Relaxed structures: P-6m2 LiPd(10-10) on Ibam Ba2ZnAs2(010)

12 cells of LiPd(10-10) on 3 of Ba2ZnAs2(010), with [2-42-3] along [100]; the film is strained by +2.1% and −3.2% in the plane and −0.3% along its normal. The learned potential PET-MAD placed the film on the substrate, for up to three pairs of terminations. DFT then relaxed up to 6 Å on each side of the interface, with the rest of the substrate held and the rest of the film rigid, and the same atoms of each slab alone.

The interface (48 As, 48 Ba, 60 Li, 60 Pd and 24 Zn atoms), relaxed in r2SCAN+rVV10:
240
Lattice="0 6.8807 0 -19.6289 0 0 0 0 50.4" pbc="T T F"
Ba -16.357 1.462 7.037
Ba -9.814 1.462 7.037
Ba -3.271 1.462 7.037
Ba -13.088 5.43 7.034
Ba -6.545 5.43 7.034
Ba -0.002 5.43 7.034
As -13.086 2.061 7.486
As -6.543 2.061 7.486
As 0 2.061 7.486
As -16.361 4.833 7.485
As -9.819 4.833 7.485
As -3.276 4.833 7.485
Zn -17.99 3.448 8.931
Zn -14.721 3.45 8.932
Zn -11.447 3.448 8.931
Zn -8.178 3.45 8.932
Zn -4.904 3.448 8.931
Zn -1.635 3.45 8.932
As -16.357 2.05 10.317
As -9.814 2.05 10.317
As -3.271 2.05 10.317
As -13.086 4.838 10.318
As -6.543 4.838 10.318
As 0 4.838 10.318
Ba -13.086 1.338 10.774
Ba -6.543 1.338 10.774
Ba 0 1.338 10.774
Ba -16.358 5.554 10.775
Ba -9.816 5.554 10.775
Ba -3.273 5.554 10.775
Ba -16.357 2.097 13.72
Ba -9.814 2.097 13.72
Ba -3.272 2.097 13.72
Ba -13.086 4.784 13.72
Ba -6.543 4.784 13.72
Ba 0 4.784 13.72
As -13.086 1.385 14.143
As -6.543 1.385 14.143
As 0 1.385 14.143
As -16.357 5.495 14.143
As -9.814 5.495 14.143
As -3.272 5.495 14.143
Zn -17.993 0 15.589
Zn -14.722 0 15.589
Zn -11.45 0 15.589
Zn -8.179 0 15.589
Zn -4.907 0 15.589
Zn -1.636 0 15.589
As -16.357 1.385 17.034
As -9.814 1.385 17.034
As -3.272 1.385 17.034
As -13.086 5.495 17.034
As -6.543 5.495 17.034
As 0 5.495 17.034
Ba -13.086 2.097 17.457
Ba -6.543 2.097 17.457
Ba 0 2.097 17.457
Ba -16.357 4.784 17.457
Ba -9.814 4.784 17.457
Ba -3.272 4.784 17.457
Ba -16.357 1.343 20.438
Ba -9.814 1.343 20.438
Ba -3.272 1.343 20.438
Ba -13.086 5.537 20.438
Ba -6.543 5.537 20.438
Ba 0 5.537 20.438
As -13.086 2.055 20.861
As -6.543 2.055 20.861
As 0 2.055 20.861
As -16.357 4.826 20.861
As -9.814 4.826 20.861
As -3.272 4.826 20.861
Zn -17.993 3.44 22.307
Zn -14.722 3.44 22.307
Zn -11.45 3.44 22.307
Zn -8.179 3.44 22.307
Zn -4.907 3.44 22.307
Zn -1.636 3.44 22.307
As -16.357 2.055 23.752
As -9.814 2.055 23.752
As -3.272 2.055 23.752
As -13.086 4.826 23.752
As -6.543 4.826 23.752
As 0 4.826 23.752
Ba -13.086 1.343 24.176
Ba -6.543 1.343 24.176
Ba 0 1.343 24.176
Ba -16.357 5.537 24.176
Ba -9.814 5.537 24.176
Ba -3.272 5.537 24.176
Ba -3.265 2.032 27.145
Ba -9.817 2.177 27.111
Ba -19.626 4.698 27.11
Ba -6.549 4.843 27.144
Ba -16.355 1.979 27.159
Ba -13.087 4.895 27.158
As 0.001 1.228 27.505
As -6.466 1.409 27.514
As -3.349 5.465 27.514
As -9.814 5.646 27.505
As -13.139 1.445 27.573
As -16.303 5.428 27.574
Zn -11.45 0.14 29.021
Zn -8.136 0.146 28.954
Zn -17.992 6.733 29.02
Zn -1.678 6.728 28.952
Zn -4.907 6.877 29.099
Zn -14.722 6.876 29.22
As -9.713 1.572 30.367
As -0.101 5.301 30.365
As -16.497 1.125 30.63
As -3.264 1.246 30.585
As -6.549 5.626 30.586
As -12.945 5.747 30.629
Ba -0.102 1.927 30.696
Ba -6.524 2.245 30.718
Ba -12.887 2.433 30.724
Ba -16.558 4.44 30.726
Ba -3.288 4.629 30.717
Ba -9.711 4.944 30.695
Li -14.719 6.876 32.175
Pd -2.406 0.105 32.823
Pd -9.133 2.118 32.799
Pd -0.672 4.756 32.798
Pd -7.399 6.768 32.824
Pd -4.06 2.339 32.884
Pd -5.745 4.535 32.884
Pd -17.039 0.184 32.995
Pd -12.397 6.688 32.994
Pd -18.712 2.463 33.218
Pd -10.721 4.411 33.22
Pd -13.951 2.182 33.294
Pd -15.484 4.689 33.294
Li -4.903 6.877 33.406
Li -19.565 0.096 33.611
Li -13.114 4.503 33.648
Li -9.87 6.779 33.608
Li -16.32 2.369 33.651
Li -1.648 2.442 33.703
Li -8.156 4.433 33.702
Li -11.42 2.051 33.766
Li -6.555 2.2 33.811
Li -3.249 4.674 33.811
Li -18.015 4.822 33.769
Pd -8.181 1.078 35.255
Pd -3.283 1.153 35.286
Pd -4.902 3.437 35.27
Pd -6.521 5.721 35.286
Pd -1.622 5.796 35.255
Pd -17.997 1.147 35.432
Pd -9.748 3.329 35.392
Pd -0.055 3.544 35.391
Pd -11.436 5.726 35.432
Pd -12.999 1.087 35.464
Pd -14.716 3.437 35.528
Pd -16.434 5.786 35.463
Li -15.489 1.121 35.936
Li -13.944 5.752 35.936
Li -5.706 1.111 36.086
Li -0.841 1.21 36.06
Li -12.228 3.408 36.067
Li -7.319 3.399 36.126
Li -17.204 3.466 36.067
Li -2.484 3.476 36.126
Li -8.963 5.665 36.059
Li -4.097 5.764 36.086
Li -10.571 1.078 36.157
Li -18.862 5.796 36.158
Pd -2.448 0.006 37.688
Pd -18.833 2.321 37.734
Pd -8.956 2.262 37.725
Pd -4.093 2.294 37.694
Pd -10.598 4.553 37.734
Pd -5.708 4.58 37.694
Pd -0.846 4.612 37.725
Pd -7.354 6.868 37.688
Pd -17.18 0.026 37.766
Pd -13.887 2.268 37.772
Pd -15.544 4.606 37.772
Pd -12.251 6.848 37.766
Li -16.352 2.291 38.512
Li -11.445 2.291 38.512
Li -6.538 2.291 38.512
Li -1.63 2.291 38.512
Li -17.988 4.585 38.512
Li -13.081 4.585 38.512
Li -8.173 4.585 38.512
Li -3.266 4.585 38.512
Li -19.624 6.878 38.512
Li -14.716 6.878 38.512
Li -9.809 6.878 38.512
Li -4.902 6.878 38.512
Pd -17.983 1.145 40.107
Pd -13.075 1.145 40.107
Pd -8.168 1.145 40.107
Pd -3.261 1.145 40.107
Pd -19.618 3.438 40.107
Pd -14.711 3.438 40.107
Pd -9.804 3.438 40.107
Pd -4.897 3.438 40.107
Pd -16.347 5.732 40.107
Pd -11.44 5.732 40.107
Pd -6.532 5.732 40.107
Pd -1.625 5.732 40.107
Li -15.533 1.144 40.921
Li -10.626 1.144 40.921
Li -5.718 1.144 40.921
Li -0.811 1.144 40.921
Li -17.169 3.438 40.921
Li -12.261 3.438 40.921
Li -7.354 3.438 40.921
Li -2.447 3.438 40.921
Li -18.804 5.731 40.921
Li -13.897 5.731 40.921
Li -8.99 5.731 40.921
Li -4.083 5.731 40.921
Pd -18.8 2.289 42.464
Pd -13.893 2.289 42.464
Pd -8.986 2.289 42.464
Pd -4.079 2.289 42.464
Pd -15.529 4.582 42.464
Pd -10.622 4.582 42.464
Pd -5.715 4.582 42.464
Pd -0.807 4.582 42.464
Pd -17.165 6.876 42.464
Pd -12.258 6.876 42.464
Pd -7.35 6.876 42.464
Pd -2.443 6.876 42.464
Li -16.348 2.288 43.436
Li -11.441 2.288 43.436
Li -6.533 2.288 43.436
Li -1.626 2.288 43.436
Li -17.983 4.582 43.436
Li -13.076 4.582 43.436
Li -8.169 4.582 43.436
Li -3.262 4.582 43.436
Li -19.619 6.875 43.436
Li -14.712 6.875 43.436
Li -9.805 6.875 43.436
Li -4.897 6.875 43.436

The strained slab of P-6m2 LiPd(10-10) alone (60 Li and 60 Pd atoms), relaxed in r2SCAN+rVV10:
120
Lattice="0 6.8807 0 -19.6289 0 0 0 0 24" pbc="T T F"
Pd -17.166 0 6.83
Pd -12.26 0 6.83
Pd -7.352 0 6.831
Pd -2.445 0 6.831
Pd -18.802 2.293 6.83
Pd -13.895 2.294 6.83
Pd -8.988 2.293 6.831
Pd -4.081 2.293 6.831
Pd -15.531 4.587 6.83
Pd -10.624 4.588 6.831
Pd -5.717 4.587 6.831
Pd -0.809 4.587 6.83
Li -19.62 0 7.246
Li -14.713 0.001 7.246
Li -9.806 0.001 7.247
Li -4.899 0 7.246
Li -16.349 2.294 7.248
Li -11.442 2.295 7.247
Li -6.535 2.294 7.246
Li -1.627 2.294 7.246
Li -17.984 4.588 7.247
Li -13.078 4.588 7.246
Li -8.17 4.588 7.246
Li -3.263 4.587 7.244
Pd -17.985 1.145 9.13
Pd -13.079 1.145 9.129
Pd -8.171 1.145 9.13
Pd -3.264 1.145 9.13
Pd -19.621 3.438 9.13
Pd -14.713 3.439 9.13
Pd -9.808 3.438 9.13
Pd -4.9 3.438 9.13
Pd -16.35 5.732 9.129
Pd -11.443 5.733 9.13
Pd -6.536 5.731 9.13
Pd -1.628 5.732 9.13
Li -15.532 1.145 9.746
Li -10.625 1.146 9.745
Li -5.717 1.146 9.745
Li -0.81 1.146 9.745
Li -17.167 3.439 9.746
Li -12.26 3.44 9.746
Li -7.353 3.439 9.745
Li -2.446 3.439 9.745
Li -18.803 5.733 9.746
Li -13.896 5.733 9.745
Li -8.989 5.733 9.745
Li -4.081 5.733 9.744
Pd -18.803 2.29 11.452
Pd -13.896 2.291 11.452
Pd -8.989 2.291 11.452
Pd -4.081 2.291 11.452
Pd -15.531 4.584 11.452
Pd -10.625 4.585 11.451
Pd -5.717 4.584 11.452
Pd -0.81 4.584 11.452
Pd -17.167 6.878 11.451
Pd -12.26 6.878 11.452
Pd -7.353 6.878 11.452
Pd -2.445 6.878 11.452
Li -16.35 2.292 12.209
Li -11.443 2.292 12.209
Li -6.535 2.292 12.209
Li -1.628 2.292 12.209
Li -17.985 4.585 12.209
Li -13.078 4.585 12.209
Li -8.171 4.585 12.209
Li -3.264 4.585 12.209
Li -19.621 6.879 12.209
Li -14.714 6.879 12.209
Li -9.807 6.879 12.209
Li -4.9 6.879 12.209
Pd -17.98 1.145 13.804
Pd -13.073 1.145 13.804
Pd -8.166 1.145 13.804
Pd -3.259 1.145 13.804
Pd -19.616 3.439 13.804
Pd -14.709 3.439 13.804
Pd -9.802 3.439 13.804
Pd -4.894 3.439 13.804
Pd -16.345 5.732 13.804
Pd -11.437 5.732 13.804
Pd -6.53 5.732 13.804
Pd -1.623 5.732 13.804
Li -15.531 1.145 14.618
Li -10.623 1.145 14.618
Li -5.716 1.145 14.618
Li -0.809 1.145 14.618
Li -17.166 3.438 14.618
Li -12.259 3.438 14.618
Li -7.352 3.438 14.618
Li -2.445 3.438 14.618
Li -18.802 5.732 14.618
Li -13.895 5.732 14.618
Li -8.988 5.732 14.618
Li -4.08 5.732 14.618
Pd -18.798 2.289 16.161
Pd -13.891 2.289 16.161
Pd -8.984 2.289 16.161
Pd -4.077 2.289 16.161
Pd -15.527 4.583 16.161
Pd -10.62 4.583 16.161
Pd -5.712 4.583 16.161
Pd -0.805 4.583 16.161
Pd -17.163 6.876 16.161
Pd -12.255 6.876 16.161
Pd -7.348 6.876 16.161
Pd -2.441 6.876 16.161
Li -16.345 2.288 17.133
Li -11.438 2.288 17.133
Li -6.531 2.288 17.133
Li -1.624 2.288 17.133
Li -17.981 4.582 17.133
Li -13.074 4.582 17.133
Li -8.167 4.582 17.133
Li -3.26 4.582 17.133
Li -19.617 6.875 17.133
Li -14.71 6.875 17.133
Li -9.803 6.875 17.133
Li -4.895 6.875 17.133
